Relaxed surfaces of Hg10GdLiSe4S8 (P1)

Miller indices refer to the conventional cell with roughly a = 7.3 Å, b = 12.7 Å, c = 7.3 Å, alpha = 90.0°, beta = 109.6°, gamma = 90.0°. A slab's termination, or an adsorbate's site, needn't be the most stable one. Unless it was free, the lattice is the bulk crystal's, which may come from another functional.

A (010) slab (1 Gd, 10 Hg, 1 Li, 8 S and 4 Se atoms, net moment 7 μB), relaxed in r2SCAN+rVV10 with the first 8 atoms held:
24
Lattice="7.3015 0 0 -2.4428 6.8774 0 0 0 26.0641" pbc="T T F"
Hg 3.547 0.197 11.738
Li 5.974 3.363 11.733
Se -1.251 5.872 11.808
S 3.683 2.677 11.875
Se -0.195 2.613 13.903
Hg 2.327 3.345 13.893
S 2.239 5.971 13.925
Gd 4.755 6.738 14.066
Se 3.569 2.641 7.475
S -1.29 5.939 7.524
Hg 3.257 0.183 8.202
Hg 5.832 3.595 8.365
Hg 7.236 0.002 9.493
Hg 2.371 3.365 9.697
S 2.406 5.971 9.835
S -0.005 2.481 9.987
S 3.644 2.508 16.003
Hg 1.272 6.778 16.153
Hg 6.113 3.335 16.256
S -1.254 5.971 16.269
Hg 2.108 3.515 17.614
Hg 6.862 0.267 17.85
S -0.089 2.644 18.421
Se 2.212 5.986 18.48

A (010) slab (1 Gd, 10 Hg, 1 Li, 8 S and 4 Se atoms, net moment 7 μB), relaxed in r2SCAN+rVV10 with the first 8 atoms held:
24
Lattice="7.3015 0 0 -2.4428 6.8774 0 0 0 26.1121" pbc="T T F"
Hg 2.327 3.345 11.847
Se -0.195 2.613 11.857
S 2.239 5.971 11.879
Gd 4.755 6.738 12.02
Hg 3.634 0.042 14.025
S 3.57 2.589 13.988
Hg 6.032 3.357 14.177
S -1.234 5.962 14.188
S -0.221 2.928 7.482
Hg 6.203 0.742 7.712
S 2.421 5.705 7.663
Hg 1.842 2.763 8.575
Hg 0.942 6.442 9.429
Li 5.794 3.572 9.499
Se -1.57 6.081 9.607
S 3.712 2.337 9.945
Se 2.428 5.928 16.143
S 0.018 2.509 16.194
Hg 2.547 3.217 16.216
Hg -2.39 6.825 16.418
Hg 5.783 3.615 17.8
Hg 3.288 0.16 17.857
S -1.306 5.988 18.52
Se 3.51 2.634 18.587

A (01-1) slab (2 Gd, 20 Hg, 2 Li, 16 S and 8 Se atoms, net moment 14 μB), relaxed in r2SCAN+rVV10 with the first 17 atoms held:
48
Lattice="7.3015 0 0 2.3714 14.4134 0 0 0 26.9031" pbc="T T F"
Hg 6.032 1.096 11.694
Hg 7.178 8.381 11.855
S 8.449 10.612 12.031
Se 7.106 3.491 12.141
Hg 2.327 3.153 12.79
Hg 3.559 10.107 12.767
Se 4.723 12.511 13.039
S 3.683 5.245 13.161
Hg 7.201 11.96 13.742
Li 5.974 5.044 13.832
S 7.139 7.101 14.024
S 8.439 14.263 13.982
Hg 2.185 6.595 14.704
Hg 3.563 13.951 14.902
S 2.239 1.877 15.086
Se 3.524 8.924 15.109
Gd 4.755 1.388 15.694
S 2.447 10.307 7.713
S 1.454 3.511 8.092
Hg 4.431 11.424 8.223
Se 6.431 12.786 8.652
S 4.823 5.638 8.857
Li 3.33 8.388 8.889
Hg 0.713 1.494 8.982
Hg 3.837 3.596 9.555
Hg 8.434 11.168 9.626
Gd 7.218 4.939 9.75
Se 1.374 7.204 9.97
S 2.404 13.961 10.074
Hg 5.047 13.54 10.722
S 4.848 9.011 10.81
S 3.609 1.67 10.996
Hg 3.796 6.829 11.346
Hg 6.049 8.455 15.88
S 7.519 10.65 15.92
Se 6.371 3.636 16.032
Hg 5.852 12.061 16.886
Hg 4.765 5.265 17.06
S 3.575 12.763 17.132
S 2.348 5.833 17.165
Hg 2.666 10.383 17.316
Hg 1.636 3.636 17.766
Se 4.62 0.003 18.05
S 5.642 7.469 18.151
Hg 6.928 0.77 18.45
Hg 7.846 8.03 18.772
S 1.599 1.766 19.176
Se 2.517 9.218 19.537
